Relaxed point defects in KGeAlO4 (P21)

Each is one defect in a periodic cell, named by the atoms that it adds and removes. Nearby atoms may have rearranged, and its site needn't be the most stable one. Unless it was free, the lattice is the bulk crystal's, which may come from another functional.

One O vacancy (Al12Ge12K12O47), relaxed in r2SCAN:
83
Lattice="0.2003 5.4603 -8.5813 8.8375 0 8.5342 18.0757 -5.4603 -0.0941" pbc="T T T"
Ge 10.068 1.477 -6.979
O 8.709 2.507 -6.596
O 18.639 -0.216 -6.476
Ge 13.081 1.516 -5.969
Al 5.298 4.28 -5.981
O 11.385 2.041 -5.937
K 16.47 1.285 -4.476
O 13.667 1.281 -4.358
K 7.389 1.389 -4.403
O 4.687 4.029 -4.359
K 19.934 -1.443 -4.276
Ge 14.24 -1.26 -2.773
O 15.962 -0.833 -2.726
Al 3.996 1.511 -2.669
Al 13.012 1.501 -2.746
O 11.337 1.891 -2.667
Ge 5.233 4.233 -2.734
O 6.937 4.727 -2.708
O 2.329 1.908 -2.536
O 17.663 -3.03 -2.214
O 9.577 -0.293 -2.066
O 8.593 2.459 -2.11
O 13.951 -2.796 -2.003
O 18.584 -0.286 -2.044
O 22.353 0.004 -2.036
O 4.377 -0.008 -1.855
O 13.381 -0.015 -1.904
O 4.996 2.741 -1.869
O 14.003 2.72 -1.921
Ge 17.288 -1.41 -1.693
Ge 8.222 -1.332 -1.677
Al 9.976 1.409 -1.727
Al 18.955 1.426 -1.741
Ge 8.26 4.12 -1.685
Al 0.949 1.387 -1.641
K 20.838 -1.369 -0.262
K 11.956 3.933 -0.209
K 15.168 -4.227 -0.096
K 11.884 -1.395 -0.106
O 7.651 -1.077 -0.065
O 19.459 1.664 -0.075
O 7.725 4.32 -0.053
O 19.33 -3.86 -0.024
O 16.79 -1.351 -0.034
K 15.287 1.272 -0.032
O 10.421 1.604 -0.037
K 6.11 1.312 0.125
O 22.413 -2.715 1.647
Al 8.107 -1.261 1.623
Al 26.176 -1.322 1.558
Ge 9.879 1.398 1.595
Ge 19.119 -4.095 1.696
O 13.807 -2.744 1.747
Al 17.281 -1.348 1.663
O 4.078 -0.041 1.711
O 22.105 0.015 1.703
O 13.232 0.001 1.757
O 13.821 2.725 1.757
O 9.535 -0.269 1.973
O 18.579 -0.18 1.959
O 8.56 2.459 2.018
O 17.964 -2.879 2.264
Ge 21.531 -4.05 2.402
O 24.719 -0.989 2.416
Al 23.022 -1.284 2.498
O 6.757 -0.717 2.542
Al 14.198 -1.237 2.589
O 15.88 -0.885 2.555
Ge 12.931 1.492 2.613
O 11.212 1.923 2.639
O 22.134 -4.184 4.032
O 13.495 -1.443 4.187
O 22.477 -1.45 4.154
O 13.469 1.292 4.244
K 6.999 1.498 4.157
K 10.736 -1.297 4.304
K 19.709 -1.27 4.271
Al 21.714 -3.954 5.708
O 20.054 -3.521 5.838
Ge 14.08 -1.245 5.803
O 15.788 -0.79 5.757
O 17.342 -3.021 6.511
O 9.417 -0.307 6.517
